Relaxed surfaces of LaAl2Si2 (P-3m1)

Miller indices refer to the conventional cell with roughly a = 4.2 Å, c = 6.9 Å. A slab's termination, or an adsorbate's site, needn't be the most stable one. Unless it was free, the lattice is the bulk crystal's, which may come from another functional.

A (01-11) slab (10 Al, 5 La and 10 Si atoms), relaxed in r2SCAN:
25
Lattice="4.2247 0 0 -2.1123 7.9391 0 0 0 30.5832" pbc="T T F"
Al 2.112 4.523 8.335
Si 0 5.685 8.607
Si 2.112 2.176 8.857
La 2.112 7.897 8.882
Al 0 3.308 9.781
Al 0 6.223 11.076
Si 2.112 7.367 11.848
La 2.112 1.727 12.067
Si 0 3.989 12.23
Al 2.112 5.11 13.023
Al 2.112 7.902 14.307
Si 2.112 1.086 15.1
La 0 3.372 15.292
Si 2.112 5.658 15.483
Al 0 6.781 16.276
Al 2.112 1.635 17.56
Si 0 2.755 18.353
La 2.112 5.017 18.517
Si 0 7.317 18.735
Al 0 0.521 19.507
Al 0 3.436 20.802
Si 2.112 4.568 21.726
La 0 6.787 21.701
Si 0 1.059 21.976
Al 2.112 2.222 22.248

A (0001) slab (4 Al, 2 La and 4 Si atoms), relaxed in r2SCAN:
10
Lattice="4.2247 0 0 -2.1123 3.6587 0 0 0 27.8376" pbc="T T F"
Al 0 2.439 7.988
Si 2.112 1.22 8.297
La 0 0 10.392
Si 0 2.439 12.326
Al 2.112 1.22 12.973
Al 0 2.439 14.865
Si 2.112 1.22 15.512
La 0 0 17.445
Si 0 2.439 19.54
Al 2.112 1.22 19.849

A (01-12) slab (12 Al, 6 La and 12 Si atoms), relaxed in r2SCAN:
30
Lattice="4.2247 0 0 0 10.1581 0 0 0 29.425" pbc="T T F"
Si 2.112 2.352 7.873
Al 0 3.744 8.183
La 0 0.228 8.288
Al 0 6.486 8.441
Si 2.112 7.919 8.694
Si 0 4.864 10.493
Al 2.112 6.265 10.665
La 2.112 2.737 10.908
Al 2.112 9.23 10.912
Si 0 0.423 11.355
Si 2.112 7.534 12.864
Al 0 8.866 13.23
La 0 5.311 13.486
Al 0 1.707 13.565
Si 2.112 3.039 14.004
Si 0 10.139 15.421
Al 2.112 1.313 15.86
La 2.112 7.866 15.939
Al 2.112 4.311 16.195
Si 0 5.644 16.561
Si 2.112 2.596 18.07
La 0 0.282 18.517
Al 0 3.948 18.513
Al 0 6.912 18.76
Si 2.112 8.313 18.932
Si 0 5.259 20.731
Al 2.112 6.691 20.984
La 2.112 2.791 21.137
Al 2.112 9.434 21.242
Si 0 0.668 21.552

A (01-13) slab (12 Al, 6 La and 12 Si atoms), relaxed in r2SCAN:
30
Lattice="4.2247 0 0 -2.1123 13.0429 0 0 0 27.4619" pbc="T T F"
Si 2.112 2.06 7.931
Al 0 3.353 8.198
La 0 0.085 8.764
Al 2.112 9.473 9.614
Si 0 10.894 9.593
Si 0 5.375 9.659
Al 2.112 6.767 9.749
La 2.112 3.24 10.779
Al 0 12.644 11.512
Si 0 1.016 11.691
Al 0 9.62 11.814
Si 2.112 8.197 11.882
La 0 6.167 12.695
Al 0 2.699 13.624
Si 0 11.301 13.705
Si 2.112 4.093 13.757
Al 2.112 12.696 13.838
La 2.112 9.228 14.767
Al 2.112 5.775 15.647
Si 0 7.197 15.579
Si 0 1.335 15.771
Al 2.112 2.75 15.95
La 0 12.155 16.682
Al 0 8.627 17.713
Al 0 5.922 17.848
Si 2.112 10.02 17.803
Si 2.112 4.5 17.869
La 0 2.266 18.698
Al 2.112 12.041 19.263
Si 2.112 0.291 19.531
